Relaxed crystal structures

LiMoO2(AsO4) (Pna21), relaxed in r2SCAN:
{"group": "Pna2_1", "cell": {"a": 9.385, "b": 4.916, "c": 8.906}, "sites": [["Li", "4a", 0.1221, 0.1032, 0], ["Mo", "4a", 0.1615, 0.1092, 0.3537], ["As", "4a", 0.0513, 0.4007, 0.6728], ["O", "4a", 0.0044, 0.7942, 0.3162], ["O", "4a", 0.0146, 0.2383, 0.5073], ["O", "4a", 0.0228, 0.2895, 0.1789], ["O", "4a", 0.2335, 0.4436, 0.6795], ["O", "4a", 0.2458, 0.9046, 0.8552], ["O", "4a", 0.2503, 0.9201, 0.4825]]}

LiWO2(PO4) (Pna21), relaxed in r2SCAN:
{"group": "Pna2_1", "cell": {"a": 9.248, "b": 4.796, "c": 8.714}, "sites": [["Li", "4a", 0.1171, 0.12, 0], ["W", "4a", 0.1636, 0.1114, 0.3579], ["P", "4a", 0.0491, 0.3989, 0.6773], ["O", "4a", 0.0071, 0.7922, 0.3053], ["O", "4a", 0.0204, 0.2586, 0.519], ["O", "4a", 0.0239, 0.315, 0.1867], ["O", "4a", 0.2167, 0.4397, 0.6926], ["O", "4a", 0.2349, 0.9087, 0.8626], ["O", "4a", 0.2429, 0.9142, 0.4983]]}

NaWO2(AsO4) (Pna21), relaxed in r2SCAN:
{"group": "Pna2_1", "cell": {"a": 9.649, "b": 5.036, "c": 9.203}, "sites": [["Na", "4a", 0.1213, 0.106, 0], ["W", "4a", 0.1576, 0.1172, 0.3467], ["As", "4a", 0.0548, 0.3962, 0.67], ["O", "4a", 0.0103, 0.8152, 0.2942], ["O", "4a", 0.0231, 0.2792, 0.4987], ["O", "4a", 0.019, 0.3049, 0.1917], ["O", "4a", 0.2311, 0.435, 0.6889], ["O", "4a", 0.2409, 0.8946, 0.8374], ["O", "4a", 0.2302, 0.9387, 0.4867]]}

LiWSbO6 (Pna21), relaxed in r2SCAN:
{"group": "Pna2_1", "cell": {"a": 9.593, "b": 5.108, "c": 9.113}, "sites": [["Li", "4a", 0.1321, 0.1005, 0], ["W", "4a", 0.1601, 0.1071, 0.3584], ["Sb", "4a", 0.0479, 0.4061, 0.6782], ["O", "4a", 0.01, 0.8017, 0.3352], ["O", "4a", 0.0134, 0.2233, 0.5006], ["O", "4a", 0.0267, 0.2573, 0.1847], ["O", "4a", 0.2458, 0.4522, 0.6841], ["O", "4a", 0.2529, 0.9035, 0.8603], ["O", "4a", 0.2585, 0.9281, 0.4821]]}

LiMoO2(PO4) (Pna21), relaxed in r2SCAN:
{"group": "Pna2_1", "cell": {"a": 9.238, "b": 4.79, "c": 8.725}, "sites": [["Li", "4a", 0.1129, 0.1122, 0], ["Mo", "4a", 0.1642, 0.1093, 0.3542], ["P", "4a", 0.0492, 0.3976, 0.6738], ["O", "4a", 0.0051, 0.7904, 0.3042], ["O", "4a", 0.0187, 0.253, 0.5174], ["O", "4a", 0.0232, 0.3155, 0.1819], ["O", "4a", 0.2174, 0.4385, 0.6866], ["O", "4a", 0.2381, 0.9067, 0.8585], ["O", "4a", 0.2442, 0.9139, 0.4914]]}

NaMoO2(AsO4) (Pna21), relaxed in r2SCAN:
{"group": "Pna2_1", "cell": {"a": 9.652, "b": 5.044, "c": 9.218}, "sites": [["Na", "4a", 0.1208, 0.103, 0], ["Mo", "4a", 0.158, 0.1155, 0.3455], ["As", "4a", 0.054, 0.3961, 0.6692], ["O", "4a", 0.0095, 0.8136, 0.2949], ["O", "4a", 0.0215, 0.2787, 0.4989], ["O", "4a", 0.0186, 0.3043, 0.1906], ["O", "4a", 0.2305, 0.4332, 0.6871], ["O", "4a", 0.2432, 0.8908, 0.836], ["O", "4a", 0.2288, 0.9398, 0.4841]]}

LiWO2(AsO4) (Pna21), relaxed in r2SCAN:
{"group": "Pna2_1", "cell": {"a": 9.395, "b": 4.913, "c": 8.897}, "sites": [["Li", "4a", 0.1267, 0.1069, 0], ["W", "4a", 0.1608, 0.1099, 0.3566], ["As", "4a", 0.0513, 0.4016, 0.6759], ["O", "4a", 0.0061, 0.7954, 0.3178], ["O", "4a", 0.0158, 0.2408, 0.5094], ["O", "4a", 0.0229, 0.2886, 0.1831], ["O", "4a", 0.2333, 0.4443, 0.6843], ["O", "4a", 0.2438, 0.9075, 0.8579], ["O", "4a", 0.2504, 0.9209, 0.4886]]}

LiMoSbO6 (Pna21), relaxed in r2SCAN:
{"group": "Pna2_1", "cell": {"a": 9.596, "b": 5.107, "c": 9.121}, "sites": [["Li", "4a", 0.1271, 0.0975, 0], ["Mo", "4a", 0.1605, 0.1062, 0.3555], ["Sb", "4a", 0.0484, 0.4054, 0.6748], ["O", "4a", 0.0077, 0.8004, 0.3331], ["O", "4a", 0.012, 0.2237, 0.4973], ["O", "4a", 0.0268, 0.2586, 0.1798], ["O", "4a", 0.2466, 0.4501, 0.6797], ["O", "4a", 0.2541, 0.8991, 0.8578], ["O", "4a", 0.2562, 0.9255, 0.4768]]}
